Relaxed point defects in TiSi2O6 (C2/c)

Each is one defect in a periodic cell, named by the atoms that it adds and removes. Nearby atoms may have rearranged, and its site needn't be the most stable one. Unless it was free, the lattice is the bulk crystal's, which may come from another functional.

B in place of one Si atom (BO48Si15Ti8, charge +1), loosely relaxed in r2SCAN:
72
Lattice="-9.6145 0 -0.0098 -1.8157 8.7293 4.9923 1.8157 8.7293 -4.9923" pbc="T T T"
O -4.413 8.738 -4.816
O -6.912 8.126 -4.361
Si -5.383 8.016 -3.753
Si -1.502 7.998 -3.747
Ti 1.337 9.655 -3.737
O -4.87 6.486 -3.56
O -0.102 10.784 -3.611
O 0.034 8.096 -3.156
O -2.447 8.838 -2.746
O -0.531 4.36 -2.252
O -5.327 8.763 -2.332
O -0.54 12.994 -2.274
O -3.067 13.66 -1.903
O -3.032 4.967 -1.761
O -7.822 9.312 -1.845
O -2.995 11.018 -1.421
Si -7.263 4.99 -1.274
O -7.866 6.493 -1.33
Si -6.292 9.471 -1.252
Si -2.408 9.5 -1.285
Si -1.52 13.814 -1.284
Ti -4.368 3.398 -1.236
Si -1.489 5.105 -1.184
Ti 0.437 7.762 -1.231
Si -7.094 13.869 -1.225
O -0.969 15.34 -1.183
O -5.771 2.242 -1.097
Ti -4.38 12.153 -1.087
O -1.003 6.644 -1.045
O -5.766 10.992 -1.005
O -5.728 4.941 -0.656
O -0.88 9.369 -0.679
O -5.599 13.764 -0.603
O -8.152 4.024 -0.321
O -8.063 12.969 -0.308
O -3.371 8.729 -0.246
O -6.231 8.731 0.17
O -1.49 13.197 0.199
O -1.437 4.394 0.261
O -3.97 3.754 0.688
O -8.734 8.124 0.656
O -3.924 12.454 0.739
B -8.206 3.405 0.878
O -3.83 6.522 1.045
O -8.782 2.2 1.094
O -8.625 10.824 1.072
Ti -5.21 5.403 1.191
Si -7.195 8.005 1.233
Si -3.314 8.061 1.208
Ti -10.047 9.681 1.223
Si -8.088 12.342 1.191
O -3.872 15.204 1.182
Si -2.425 3.588 1.259
Si -2.357 12.394 1.295
O -6.637 6.491 1.396
O -1.802 10.883 1.409
Ti -5.274 14.065 1.354
O -1.785 8.151 1.806
O -6.573 12.481 1.833
O -7.226 3.916 1.941
O -8.573 4.569 2.169
O -9.054 13.147 2.208
O -4.277 8.811 2.253
O -7.133 8.699 2.679
O -9.637 9.313 3.142
O -9.592 6.563 3.512
O -4.787 10.963 3.639
Ti -1.383 7.789 3.716
Si -8.102 9.443 3.726
Si -4.239 9.438 3.734
O -2.696 9.312 4.313
O -5.169 8.603 4.751

B in place of one Si atom (BO48Si15Ti8, charge +3), loosely relaxed in r2SCAN:
72
Lattice="-9.6145 0 -0.0098 -1.8157 8.7293 4.9923 1.8157 8.7293 -4.9923" pbc="T T T"
O -4.405 8.676 -4.822
O -6.937 8.232 -4.352
Si -5.41 8.018 -3.751
Si -1.658 8.026 -3.806
Ti 1.119 9.358 -3.724
O 0.062 10.833 -3.624
O -4.997 6.461 -3.542
O -0.08 8.052 -3.196
O -2.475 8.926 -2.758
O -5.309 8.785 -2.343
O -0.559 4.348 -2.214
O -0.57 12.977 -2.239
O -7.797 9.384 -1.942
O -3.078 13.682 -1.879
O -3.089 4.994 -1.779
O -7.804 6.625 -1.45
Ti -4.376 3.377 -1.261
Si -7.272 5.11 -1.297
Si -6.284 9.47 -1.26
Si -2.405 9.526 -1.272
O -2.938 11.066 -1.328
Si -7.229 13.799 -1.261
Si -1.553 5.111 -1.199
Ti 0.375 7.771 -1.162
Si -1.525 13.819 -1.243
O -0.977 15.346 -1.168
O -5.727 2.169 -1.133
O -1.012 6.642 -1.057
O -5.741 10.995 -1.043
Ti -4.364 12.197 -1.009
O -0.865 9.36 -0.692
O -5.784 4.881 -0.626
O -5.699 13.708 -0.648
O -3.373 8.731 -0.26
O -8.176 12.977 -0.253
O -8.324 4.482 -0.159
O -6.273 8.697 0.147
O -1.521 13.229 0.248
O -1.485 4.453 0.268
O -3.946 3.732 0.688
O -8.753 8.058 0.661
O -3.951 12.459 0.784
O -3.824 6.519 1.025
O -7.466 2.837 1.097
B -8.361 4.059 1.098
O -8.633 10.788 1.087
O -4.016 15.246 1.134
Ti -5.148 5.37 1.208
Si -7.2 7.921 1.221
Si -3.319 8.066 1.195
Si -8.159 12.328 1.226
Si -2.397 3.597 1.286
Ti -10.063 9.682 1.253
Si -2.37 12.394 1.329
Ti -5.391 14.065 1.333
O -6.676 6.38 1.366
O -1.814 10.879 1.422
O -6.332 3.114 1.698
O -1.791 8.141 1.797
O -6.632 12.488 1.84
O -8.946 4.384 2.229
O -4.298 8.809 2.228
O -9.145 13.065 2.292
O -7.14 8.598 2.671
O -9.635 9.301 3.146
O -9.618 6.567 3.556
O -4.753 11.005 3.593
Ti -1.385 7.777 3.683
Si -8.088 9.375 3.716
Si -4.256 9.465 3.691
O -2.724 9.306 4.308
O -5.218 8.682 4.725

B in place of one Si atom (BO48Si15Ti8, atomic moments summing to 0.8 μB), loosely relaxed in r2SCAN:
72
Lattice="-9.6145 0 -0.0098 -1.8157 8.7293 4.9923 1.8157 8.7293 -4.9923" pbc="T T T"
O -4.394 8.788 -4.814
O -6.878 8.199 -4.37
Si -5.346 8.012 -3.77
Si -1.497 8.004 -3.775
Ti 1.362 9.683 -3.743
O -4.847 6.481 -3.649
O 0.01 10.883 -3.602
O 0.048 8.141 -3.191
O -2.441 8.795 -2.735
O -0.544 4.309 -2.271
O -5.307 8.687 -2.314
O -0.531 13.061 -2.271
O -7.797 9.319 -1.866
O -3.039 4.992 -1.846
O -3.031 13.698 -1.825
O -7.84 6.513 -1.355
O -2.963 10.982 -1.411
Si -1.504 5.116 -1.254
Ti 0.449 7.765 -1.259
Si -6.263 9.436 -1.253
Si -2.419 9.467 -1.273
Ti -4.389 12.147 -1.302
Si -7.225 13.757 -1.297
Ti -4.36 3.45 -1.249
Si -7.276 4.993 -1.174
O -0.989 6.65 -1.153
Si -1.498 13.841 -1.237
O -5.73 2.245 -1.148
O -5.752 10.952 -1.06
O -0.955 15.37 -1.097
O -5.706 4.95 -0.656
O -0.876 9.343 -0.69
O -5.699 13.683 -0.692
O -3.358 8.661 -0.235
O -8.18 13.015 -0.223
O -8.156 4.209 -0.068
O -1.473 4.486 0.22
O -6.239 8.698 0.172
O -1.448 13.175 0.225
O -8.747 8.121 0.639
O -3.935 3.75 0.683
O -3.937 12.497 0.663
O -3.926 6.49 1.126
O -8.659 10.821 1.082
O -3.862 15.216 1.077
Si -7.215 7.965 1.227
Si -3.344 7.996 1.229
Ti -0.458 9.67 1.224
Ti -5.256 14.025 1.221
O -8.642 2.315 1.257
B -8.068 3.704 1.283
Si -2.393 3.672 1.256
Ti -5.317 5.273 1.264
Si -8.144 12.351 1.251
Si -2.405 12.373 1.252
O -6.714 6.441 1.396
O -1.846 10.853 1.378
O -6.681 3.769 1.84
O -1.797 8.111 1.816
O -6.605 12.501 1.822
O -9.03 4.325 2.211
O -4.249 8.842 2.264
O -9.11 13.065 2.337
O -7.143 8.667 2.67
O -9.63 9.319 3.138
O -9.605 6.543 3.519
O -4.75 11.024 3.615
Ti -10.959 7.774 3.698
Si -8.086 9.457 3.709
Si -4.211 9.504 3.726
O -2.669 9.381 4.333
O -5.149 8.693 4.758

B in place of one Si atom (BO48Si15Ti8, charge +2, atomic moments summing to 0.9 μB), loosely relaxed in r2SCAN:
72
Lattice="-9.6145 0 -0.0098 -1.8157 8.7293 4.9923 1.8157 8.7293 -4.9923" pbc="T T T"
O -4.408 8.694 -4.813
O -6.934 8.238 -4.346
Si -5.403 7.997 -3.754
Si -1.65 8.015 -3.812
Ti 1.122 9.368 -3.722
O -4.974 6.44 -3.59
O 0.054 10.832 -3.634
O -0.071 8.051 -3.207
O -2.464 8.904 -2.755
O -5.311 8.721 -2.326
O -0.567 12.968 -2.256
O -0.549 4.307 -2.228
O -7.796 9.394 -1.946
O -3.064 13.652 -1.858
O -3.072 4.985 -1.811
O -7.751 6.679 -1.508
Ti -4.388 3.386 -1.258
Si -7.26 5.148 -1.304
Si -6.279 9.445 -1.265
Si -2.396 9.475 -1.254
O -2.919 11.005 -1.261
Si -7.23 13.811 -1.271
Si -1.537 5.086 -1.222
Ti 0.401 7.754 -1.172
Si -1.518 13.794 -1.244
O -5.751 2.194 -1.106
O -0.977 6.611 -1.084
O -0.96 15.32 -1.14
O -5.735 10.959 -1.039
Ti -4.335 12.119 -1.044
O -5.764 4.92 -0.653
O -0.852 9.327 -0.684
O -5.701 13.672 -0.681
O -3.346 8.631 -0.266
O -8.181 12.979 -0.267
O -8.342 4.598 -0.177
O -1.486 4.436 0.245
O -6.277 8.695 0.152
O -1.498 13.177 0.24
O -3.952 3.712 0.674
O -8.747 8.047 0.664
O -3.954 12.462 0.773
B -8.392 4.168 1.067
O -3.835 6.473 1.08
O -8.66 10.805 1.086
O -4 15.235 1.107
Ti -5.195 5.331 1.211
Si -7.195 7.932 1.234
Si -3.314 8.009 1.208
Si -8.165 12.341 1.219
O -7.542 2.96 1.317
Si -2.41 3.599 1.264
Ti -10.064 9.666 1.253
Si -2.382 12.361 1.311
Ti -5.363 14.031 1.289
O -6.673 6.397 1.387
O -1.836 10.84 1.422
O -6.392 3.46 1.792
O -1.784 8.109 1.81
O -6.636 12.48 1.828
O -9.047 4.508 2.175
O -4.283 8.798 2.222
O -9.138 13.09 2.287
O -7.144 8.63 2.674
O -9.638 9.309 3.151
O -9.599 6.596 3.611
O -4.769 10.994 3.576
Ti -1.386 7.773 3.697
Si -8.092 9.396 3.724
Si -4.258 9.464 3.681
O -2.727 9.306 4.305
O -5.215 8.679 4.721

B in place of one Si atom (BO96Si31Ti16, charge -1), relaxed in r2SCAN:
144
Lattice="11.4302 0 -4.9825 7.7988 -8.7293 5.0021 -7.7988 -8.7293 -5.0021" pbc="T T T"
O 4.533 -9.291 -9.316
Ti 3.309 -7.649 -8.736
O 1.858 -9.334 -8.152
O -0.636 -8.66 -7.714
O 6.103 -8.783 -7.265
O 8.393 -12.483 -6.819
O 3.619 -8.112 -6.815
O 8.402 -3.761 -6.806
O 3.664 -10.846 -6.375
O 8.468 -6.474 -6.396
Ti 2.268 -9.656 -6.278
Si -0.596 -7.994 -6.252
Ti 7.033 -5.301 -6.306
Ti 7.077 -14.032 -6.224
Si 4.188 -12.37 -6.22
Si 5.149 -8.005 -6.217
Si 9.007 -7.986 -6.244
O 0.87 -10.841 -6.108
O 5.681 -6.494 -6.041
O 0.941 -8.116 -5.664
O 5.747 -3.759 -5.674
O 5.729 -12.498 -5.643
O 3.236 -13.137 -5.162
O -1.539 -8.794 -5.214
O 8.062 -8.787 -5.204
O 3.279 -4.455 -5.247
O 9.96 -12.987 -4.761
O -4.412 -8.674 -4.786
O 5.189 -8.708 -4.771
O 9.984 -4.3 -4.761
O 7.501 -13.7 -4.307
O 2.692 -9.338 -4.328
O 12.303 -9.332 -4.312
O 7.492 -4.966 -4.323
O -2.055 -10.986 -3.895
O 7.547 -10.979 -3.874
O 2.756 -6.616 -3.88
O 12.364 -6.617 -3.871
O 7.567 -2.239 -3.883
O 12.412 -15.197 -3.79
Si -1.503 -9.467 -3.754
Si 3.304 -5.092 -3.773
Ti 6.186 -3.44 -3.771
Si 3.274 -13.829 -3.705
Si 9.05 -13.814 -3.724
B 12.916 -13.771 -3.7
Ti 6.16 -12.168 -3.726
Si 4.222 -9.478 -3.738
Si 8.098 -9.461 -3.746
Si -5.368 -9.449 -3.744
Ti 1.368 -7.803 -3.749
Ti 10.963 -7.794 -3.743
Si -0.582 -5.102 -3.728
Si 9.019 -5.095 -3.737
Si 12.902 -5.095 -3.732
Si 8.13 -0.72 -3.739
O 9.595 -15.326 -3.603
O -4.847 -10.979 -3.613
O 4.754 -11.001 -3.593
O -0.028 -6.621 -3.595
O 9.569 -6.617 -3.601
O 4.776 -2.268 -3.615
O 0.036 -9.352 -3.17
O 9.636 -9.344 -3.16
O 4.836 -4.979 -3.169
O 4.82 -13.7 -3.141
O 12.051 -13.072 -2.775
O -2.45 -8.678 -2.715
O 7.155 -8.67 -2.702
O 2.358 -4.294 -2.728
O 11.954 -4.319 -2.678
O 2.313 -13.106 -2.629
O -0.55 -13.154 -2.272
O 9.076 -13.144 -2.262
O 4.272 -8.806 -2.276
O 13.886 -8.782 -2.269
O -0.537 -4.421 -2.272
O 9.071 -4.436 -2.267
O 6.587 -12.485 -1.808
O 1.791 -8.15 -1.828
O 11.398 -8.132 -1.819
O 6.591 -3.762 -1.826
O 6.664 -15.201 -1.37
O 11.443 -10.894 -1.419
O 6.65 -6.488 -1.372
O 16.278 -6.465 -1.367
O 1.834 -2.114 -1.378
Si 12.024 -12.421 -1.328
O 1.789 -10.932 -1.33
Ti 5.26 -5.302 -1.256
Si 2.381 -3.633 -1.26
Si 3.332 -16.74 -1.247
Ti 5.255 -14.03 -1.221
Si -1.501 -12.35 -1.245
Si 8.125 -12.363 -1.223
Ti 0.457 -9.696 -1.243
Ti 10.082 -9.698 -1.248
Si 3.326 -8.009 -1.242
Si 7.193 -8.01 -1.237
Si 12.934 -7.999 -1.231
Si 16.847 -7.981 -1.224
Si -1.496 -3.629 -1.24
Si 8.125 -3.631 -1.236
O 3.88 -15.225 -1.118
Si 2.329 -12.468 -1.137
O -0.983 -10.821 -1.129
O 8.656 -10.839 -1.09
O 3.863 -6.486 -1.112
O 13.474 -6.478 -1.09
O -0.953 -2.105 -1.098
O -0.885 -8.12 -0.671
O 8.732 -8.129 -0.658
O 3.918 -3.763 -0.67
O 3.91 -12.52 -0.636
O 6.246 -8.808 -0.202
O 15.89 -8.775 -0.196
O 1.438 -4.427 -0.213
O 1.457 -13.235 -0.051
O 8.164 -13.035 0.236
O 3.363 -8.674 0.221
O 12.979 -8.676 0.225
O 8.163 -4.294 0.232
O 5.68 -13.723 0.695
O 10.498 -9.354 0.669
O 5.681 -4.975 0.673
O 5.713 -10.998 1.134
O 10.557 -6.629 1.118
Ti 4.345 -3.431 1.247
Ti 4.289 -12.197 1.277
Si 2.408 -9.461 1.258
Si 6.273 -9.488 1.26
Si 12.035 -9.48 1.258
Ti 9.155 -7.803 1.253
Si 7.218 -5.094 1.266
O 2.941 -10.977 1.403
O 7.766 -6.614 1.395
O 2.929 -13.688 1.846
O 7.82 -9.349 1.837
O 3.009 -4.972 1.835
O 5.356 -8.656 2.298
O 12.072 -8.812 2.719
O 9.594 -8.132 3.17
Ti 8.238 -9.649 3.765
O 6.96 -8.08 4.322

Rh in place of one Ti atom (O48RhSi16Ti7, charge -1), loosely relaxed in r2SCAN:
72
Lattice="-9.6145 0 -0.0098 -1.8157 8.7293 4.9923 1.8157 8.7293 -4.9923" pbc="T T T"
O -4.416 8.771 -4.783
O -6.898 8.031 -4.342
Si -1.518 8.007 -3.769
Si -5.373 8.006 -3.732
Rh 1.363 9.504 -3.746
O -4.822 6.487 -3.582
O -0.178 10.771 -3.507
O 0.007 8.032 -3.161
O -2.474 8.773 -2.718
O -0.533 4.307 -2.29
O -5.375 8.682 -2.278
O -0.532 13.083 -2.299
O -3.008 4.981 -1.826
O -3.026 13.719 -1.833
O -7.881 9.381 -1.74
O -7.74 6.648 -1.395
O -2.957 10.995 -1.411
Si -7.223 5.12 -1.25
Ti -9.157 7.807 -1.257
Si -2.416 9.475 -1.271
Ti -4.365 12.172 -1.278
Si -7.237 13.803 -1.288
Si -1.484 13.846 -1.257
Ti -4.342 3.443 -1.23
Si -1.47 5.074 -1.22
Si -6.325 9.488 -1.247
O -5.749 2.264 -1.098
O -0.923 6.592 -1.07
O -5.744 10.995 -1.104
O -0.966 15.373 -1.113
O -5.68 4.991 -0.675
O -0.89 9.334 -0.667
O -5.699 13.71 -0.683
O -8.176 4.361 -0.207
O -3.371 8.689 -0.232
O -8.175 13.041 -0.216
O -1.437 4.354 0.214
O -6.255 8.816 0.22
O -1.446 13.17 0.205
O -3.927 3.771 0.669
O -8.738 8.125 0.677
O -3.929 12.492 0.657
O -8.528 2.043 0.992
O -3.875 6.5 1.098
O -8.677 10.854 1.116
O -3.885 15.218 1.072
Si -8.144 3.563 1.205
Ti -5.261 5.308 1.242
Si -3.326 8.018 1.229
Ti -0.454 9.663 1.247
Si -8.13 12.374 1.245
Si -2.393 12.371 1.241
Ti -5.261 14.027 1.242
Si -2.378 3.562 1.279
Si -7.197 8.016 1.254
O -6.649 6.498 1.387
O -1.848 10.851 1.368
O -6.596 3.771 1.816
O -1.785 8.124 1.806
O -6.594 12.493 1.828
O -9.088 4.348 2.273
O -4.267 8.82 2.263
O -9.077 13.172 2.281
O -7.151 8.689 2.715
O -9.632 9.332 3.15
O -9.599 6.592 3.549
O -4.776 10.998 3.587
Ti -1.367 7.805 3.739
Si -4.197 9.49 3.73
Si -8.106 9.474 3.755
O -2.642 9.38 4.223
O -5.147 8.684 4.76

Rh in place of one Ti atom (O48RhSi16Ti7, charge +3, atomic moments summing to 3.6 μB), loosely relaxed in r2SCAN:
72
Lattice="-9.6145 0 -0.0098 -1.8157 8.7293 4.9923 1.8157 8.7293 -4.9923" pbc="T T T"
O -4.469 8.823 -4.761
O -6.954 8.143 -4.29
Si -1.519 8.007 -3.789
Rh -8.251 9.554 -3.756
Si -5.372 8.006 -3.712
O -4.852 6.485 -3.62
O -0.013 10.819 -3.541
O 0.063 8.145 -3.212
O -2.421 8.824 -2.74
O -0.523 4.295 -2.279
O -5.34 8.681 -2.26
O -0.516 13.02 -2.272
O -3.021 4.974 -1.833
O -7.827 9.364 -1.844
O -3.012 13.694 -1.837
O -7.773 6.624 -1.386
O -2.963 10.985 -1.378
Ti -4.368 3.457 -1.257
Si -7.234 5.095 -1.272
Si -1.48 5.076 -1.252
Si -2.397 9.471 -1.263
Ti -4.34 12.185 -1.251
Si -7.227 13.806 -1.257
Ti -9.186 7.761 -1.178
Si -6.263 9.487 -1.221
Si -1.473 13.82 -1.235
O -5.743 2.255 -1.132
O -0.96 6.613 -1.119
O -5.768 11.013 -1.127
O -0.932 15.349 -1.123
O -5.695 4.966 -0.671
O -0.857 9.343 -0.682
O -5.686 13.703 -0.676
O -8.192 4.297 -0.234
O -3.356 8.656 -0.249
O -8.185 13.03 -0.228
O -1.409 4.389 0.208
O -6.283 8.81 0.227
O -1.436 13.151 0.219
O -3.916 3.739 0.672
O -8.751 8.096 0.681
O -3.926 12.5 0.664
O -8.692 2.091 1.028
O -3.87 6.474 1.105
O -8.658 10.83 1.107
O -3.855 15.215 1.111
Si -8.14 3.663 1.233
Ti -5.262 5.287 1.243
Si -3.314 7.991 1.215
Ti -0.453 9.686 1.247
Si -8.141 12.362 1.23
Ti -5.261 14.025 1.242
Si -2.383 3.662 1.251
Si -7.209 7.99 1.269
Si -2.383 12.359 1.255
O -6.655 6.472 1.381
O -1.866 10.826 1.376
O -6.608 3.74 1.813
O -1.773 8.095 1.803
O -6.597 12.501 1.82
O -9.115 4.385 2.278
O -4.24 8.813 2.255
O -9.087 13.153 2.266
O -7.166 8.656 2.732
O -9.665 9.344 3.165
O -9.561 6.615 3.599
O -4.753 11.015 3.611
Ti -1.338 7.759 3.661
Si -8.126 9.471 3.746
Si -4.259 9.489 3.704
O -2.695 9.363 4.327
O -5.182 8.683 4.744

Sn in place of one Ti atom (O48Si16SnTi7), loosely relaxed in r2SCAN:
72
Lattice="-9.6145 0 -0.0098 -1.8157 8.7293 4.9923 1.8157 8.7293 -4.9923" pbc="T T T"
O -4.429 8.776 -4.783
O -6.916 8.074 -4.356
Si -1.513 7.989 -3.755
Sn -8.25 9.611 -3.757
Si -5.378 7.986 -3.747
O -4.84 6.467 -3.609
O -0.194 10.814 -3.565
O 0.025 8.077 -3.147
O -2.462 8.779 -2.719
O -0.534 4.304 -2.274
O -5.375 8.655 -2.287
O -0.538 13.07 -2.287
O -3.021 4.969 -1.828
O -7.841 9.362 -1.759
O -3.022 13.727 -1.824
O -7.759 6.641 -1.393
O -2.929 11.002 -1.408
Si -7.221 5.117 -1.264
Si -2.408 9.476 -1.271
Ti -4.339 12.168 -1.262
Si -7.218 13.801 -1.282
Ti -4.368 3.438 -1.246
Si -1.489 5.074 -1.227
Ti -9.176 7.773 -1.2
Si -6.283 9.462 -1.224
Si -1.486 13.842 -1.241
O -5.776 2.27 -1.1
O -0.95 6.598 -1.071
O -5.717 10.974 -1.104
O -0.947 15.366 -1.114
O -5.684 4.999 -0.684
O -0.878 9.335 -0.667
O -5.686 13.697 -0.681
O -8.17 4.348 -0.218
O -3.373 8.693 -0.24
O -8.175 13.038 -0.231
O -1.449 4.378 0.22
O -6.236 8.788 0.233
O -1.442 13.173 0.221
O -3.952 3.782 0.661
O -8.733 8.121 0.687
O -3.926 12.486 0.666
O -8.506 2.083 1.047
O -3.863 6.486 1.085
O -8.675 10.854 1.103
O -3.868 15.199 1.101
Si -8.101 3.618 1.216
Ti -5.261 5.312 1.243
Si -3.334 8.008 1.213
Ti -0.453 9.683 1.248
Si -8.134 12.377 1.233
Ti -5.261 14.017 1.242
Si -2.421 3.618 1.268
Si -7.19 8.006 1.27
Si -2.39 12.374 1.253
O -6.662 6.484 1.399
O -1.85 10.85 1.382
O -6.571 3.782 1.823
O -1.791 8.119 1.796
O -6.599 12.488 1.82
O -4.287 8.791 2.25
O -9.077 4.367 2.268
O -9.081 13.176 2.267
O -7.149 8.692 2.722
O -9.644 9.334 3.15
O -9.573 6.596 3.548
O -4.801 10.978 3.587
Ti -1.348 7.77 3.681
Si -4.239 9.465 3.706
Si -8.114 9.474 3.754
O -2.681 9.36 4.24
O -5.147 8.658 4.77

Sn in place of one Ti atom (O48Si16SnTi7, charge +2), loosely relaxed in r2SCAN:
72
Lattice="-9.6145 0 -0.0098 -1.8157 8.7293 4.9923 1.8157 8.7293 -4.9923" pbc="T T T"
O -4.402 8.762 -4.769
O -6.884 8.098 -4.32
Sn -8.067 9.703 -3.874
Si -1.732 7.984 -3.811
Si -5.334 7.992 -3.704
O -4.816 6.471 -3.553
O -0.356 9.887 -3.282
O -0.175 8.347 -3.14
O -2.63 8.687 -2.689
O -0.484 4.201 -2.283
O -5.361 8.721 -2.277
O -0.494 13.118 -2.308
O -2.968 4.941 -1.847
O -7.825 9.426 -1.836
O -2.985 13.679 -1.83
O -7.677 6.8 -1.5
Ti -4.326 3.374 -1.267
Si -1.404 5.111 -1.346
Si -7.194 5.261 -1.311
O -0.831 6.623 -1.261
O -3.024 10.891 -1.339
Si -7.209 13.774 -1.251
Ti -9.123 7.879 -1.167
Si -2.472 9.369 -1.231
Si -6.283 9.543 -1.246
O -5.781 11.075 -1.195
Ti -4.324 12.161 -1.222
Si -1.468 13.784 -1.165
O -5.791 2.309 -1.036
O -0.92 15.303 -0.99
O -5.677 5.064 -0.677
O -5.672 13.7 -0.666
O -0.93 9.279 -0.626
O -8.191 4.633 -0.204
O -3.369 8.49 -0.201
O -8.172 13.001 -0.223
O -1.401 4.568 0.197
O -6.239 8.961 0.243
O -1.418 12.981 0.213
O -3.936 3.836 0.628
O -8.687 8.128 0.688
O -3.938 12.443 0.677
O -8.47 2.251 0.815
Si -8.135 3.777 1.15
O -3.49 6.196 1.117
O -3.83 15.139 1.113
Si -2.663 4.695 1.156
Ti -5.408 5.219 1.238
Si -3.217 7.846 1.25
O -8.745 10.872 1.166
Si -7.134 8.125 1.277
Ti -10.085 9.657 1.288
Si -2.407 12.247 1.259
Si -8.158 12.383 1.258
Ti -5.279 13.985 1.251
O -6.495 6.631 1.386
O -1.956 10.702 1.422
O -6.594 3.856 1.779
O -1.702 8.008 1.836
O -6.608 12.473 1.84
O -9.095 4.397 2.273
O -4.266 8.5 2.277
O -9.074 13.244 2.266
O -7.145 8.781 2.729
O -9.656 9.323 3.201
O -4.831 10.854 3.506
O -9.546 6.58 3.61
Ti -10.935 7.712 3.725
Si -4.282 9.334 3.669
Si -8.124 9.506 3.79
O -2.722 9.306 4.234
O -5.259 8.568 4.699

Sn in place of one Ti atom (O48Si16SnTi7, charge +1, atomic moments summing to 0.9 μB), loosely relaxed in r2SCAN:
72
Lattice="-9.6145 0 -0.0098 -1.8157 8.7293 4.9923 1.8157 8.7293 -4.9923" pbc="T T T"
O -4.425 8.777 -4.781
O -6.913 8.071 -4.361
Si -1.516 7.985 -3.753
Si -5.376 7.983 -3.749
Sn 1.363 9.584 -3.748
O -4.84 6.464 -3.61
O -0.19 10.815 -3.555
O 0.022 8.074 -3.142
O -2.466 8.78 -2.722
O -0.532 4.307 -2.273
O -5.378 8.656 -2.291
O -0.532 13.07 -2.283
O -3.022 4.966 -1.826
O -7.84 9.364 -1.761
O -3.02 13.725 -1.828
O -7.762 6.641 -1.386
O -2.925 11.005 -1.409
Ti -4.371 3.44 -1.255
Si -7.219 5.119 -1.271
Si -2.406 9.476 -1.273
Ti -4.336 12.169 -1.252
Si -7.22 13.803 -1.281
Si -1.488 5.075 -1.228
Ti 0.43 7.777 -1.182
Si -6.282 9.462 -1.222
Si -1.488 13.846 -1.235
O -5.779 2.273 -1.099
O -0.956 6.598 -1.06
O -5.715 10.973 -1.108
O -0.944 15.367 -1.122
O -5.686 4.997 -0.679
O -0.878 9.334 -0.668
O -5.686 13.694 -0.682
O -8.177 4.346 -0.222
O -3.38 8.697 -0.244
O -8.176 13.041 -0.232
O -1.443 4.37 0.22
O -6.233 8.786 0.234
O -1.44 13.172 0.222
O -3.948 3.784 0.661
O -8.732 8.123 0.689
O -3.925 12.487 0.666
O -8.511 2.084 1.04
O -3.861 6.487 1.082
O -8.672 10.853 1.102
O -3.869 15.196 1.101
Si -8.101 3.622 1.216
Ti -5.261 5.318 1.243
Si -3.332 8.011 1.208
Ti -0.453 9.687 1.247
Si -8.135 12.375 1.23
Ti -5.261 14.012 1.242
Si -2.421 3.623 1.268
Si -7.191 8.009 1.275
Si -2.389 12.373 1.256
O -6.665 6.485 1.403
O -1.852 10.85 1.382
O -6.574 3.784 1.824
O -1.791 8.122 1.793
O -6.599 12.488 1.82
O -4.289 8.79 2.248
O -9.082 4.361 2.268
O -9.084 13.174 2.265
O -7.142 8.697 2.726
O -9.644 9.333 3.151
O -9.567 6.597 3.538
O -4.804 10.977 3.591
Ti -1.339 7.775 3.673
Si -4.24 9.465 3.705
Si -8.116 9.474 3.756
O -2.681 9.363 4.241
O -5.144 8.659 4.773

In in place of one Ti atom (InO48Si16Ti7, charge -1), loosely relaxed in r2SCAN:
72
Lattice="-9.6145 0 -0.0098 -1.8157 8.7293 4.9923 1.8157 8.7293 -4.9923" pbc="T T T"
O -4.412 8.763 -4.779
O -6.892 8.012 -4.399
Si -5.387 7.979 -3.756
Si -1.504 7.98 -3.746
In 1.363 9.677 -3.746
O -4.824 6.463 -3.6
O -0.325 10.773 -3.535
O 0.001 8.012 -3.104
O -2.478 8.766 -2.723
O -0.529 4.316 -2.283
O -5.408 8.623 -2.285
O -0.536 13.096 -2.307
O -3.01 4.96 -1.823
O -3.018 13.748 -1.823
O -7.859 9.367 -1.685
O -7.749 6.65 -1.39
O -2.908 11.022 -1.433
Si -7.226 5.129 -1.256
Si -2.402 9.49 -1.289
Ti -4.337 12.171 -1.271
Si -7.229 13.79 -1.302
Si -1.481 13.857 -1.251
Ti -4.371 3.441 -1.238
Si -1.478 5.062 -1.206
Ti -9.167 7.792 -1.221
Si -6.301 9.45 -1.22
O -5.799 2.291 -1.074
O -5.682 10.952 -1.114
O -0.957 15.378 -1.119
O -0.932 6.572 -1.003
O -5.689 5.018 -0.685
O -0.883 9.334 -0.667
O -5.697 13.689 -0.685
O -8.172 4.372 -0.198
O -3.38 8.731 -0.249
O -8.18 13.05 -0.223
O -1.452 4.294 0.207
O -6.209 8.794 0.25
O -1.438 13.181 0.211
O -3.97 3.824 0.653
O -8.727 8.139 0.702
O -3.918 12.485 0.66
O -8.38 2.044 1.022
O -3.863 6.512 1.064
O -8.683 10.863 1.11
O -3.884 15.195 1.092
Si -8.072 3.582 1.21
Ti -5.261 5.34 1.242
Si -3.336 8.036 1.201
Ti -0.453 9.669 1.246
Si -8.141 12.382 1.238
Si -2.383 12.38 1.247
Ti -5.261 14.013 1.242
Si -2.451 3.582 1.275
Si -7.186 8.035 1.282
O -6.662 6.51 1.42
O -1.841 10.861 1.373
O -6.552 3.824 1.831
O -1.796 8.138 1.781
O -6.606 12.485 1.825
O -4.312 8.798 2.233
O -9.073 4.288 2.28
O -9.086 13.181 2.275
O -7.142 8.731 2.731
O -9.639 9.333 3.15
O -9.59 6.571 3.483
O -4.839 10.955 3.598
Ti -1.354 7.79 3.703
Si -4.221 9.452 3.703
Si -8.12 9.489 3.772
O -2.662 9.366 4.168
O -5.114 8.624 4.768
